Tetragonal FrCs2ScF6 from first principles

This crystal was built from Fr3LuF6 (I4/m; itself a constructed crystal) by replacing Lu by Sc, then replacing 66.7% of the Fr by Cs in an ordered pattern.

How was it computed?
Structure relaxed by r2SCAN in our DFT code. Also run on that structure: the hybrid HSE06 (VASP). Relaxed separately: PBEsol (our DFT code) and the machine-learned potential PET-MAD-S 1.6.

Computing times, on virtual CPUs of a shared AMD EPYC server
Method | k-points | One run
r2SCAN (our DFT code) | 5×5×5 | 55 s on 1 CPU
PBEsol (our DFT code) | 5×5×5 | 37 s on 1 CPU
r2SCAN+SOC (our DFT code) | 5×5×5 | 2 min on 4 CPUs
HSE06 (VASP) | 3×3×3 | not given
PET-MAD-S 1.6 | n/a | under 1 s on 1 CPU
One run is the wall time to compute the 10-atom cell from scratch, at fixed geometry with those k-points, plus any analysis of its bands, orbitals and charges, which differs between methods.

What does the calculation predict?
Property | r2SCAN | HSE06 | PBEsol | PET-MAD-S 1.6
Band gap (eV) | 6.89 | 8.05 | 6.08 | n/a
Formation energy (eV/atom) | −3.527 | n/a | −3.276 | −3.526
Volume per atom (Å³) | 22.45 | n/a | 21.99 | 22.81
Mean static permittivity | 9.2 | n/a | 11.4 | n/a
Harmonic-mean electron mass (m_e) | 0.457 | n/a | 0.443 | n/a
Harmonic-mean hole mass (m_e) | 4.90 | n/a | n/a | n/a

In r2SCAN the gap is indirect; the valence edge is mainly F p.

What is known of its stability?
At 0 K, r2SCAN finds no imaginary vibration at the zone centre, though PBEsol finds it unstable, with imaginary vibration at the zone centre (down to 27i cm⁻¹).

Where are the atoms?
The crystal is tetragonal (I4/m). Its primitive cell in fractional coordinates:
a, b, c = 6.878, 6.878, 6.878 Å; α, β, γ = 121.55°, 121.55°, 87.34°
F 0.2956 0.2956 0
F 0.7044 0.7044 0
F 0.3794 0.2242 0.6036
F 0.6206 0.7758 0.3964
F 0.2242 0.6206 0.8448
F 0.7758 0.3794 0.1552
Sc 0.5 0.5 0
Fr 0 0 0
Cs 0.75 0.25 0.5
Cs 0.25 0.75 0.5

Fr has 6 F at 2.94 to 2.96 Å; Cs has 8 F at 3.02 to 3.39 Å; Sc has 6 F at 2.02 to 2.03 Å.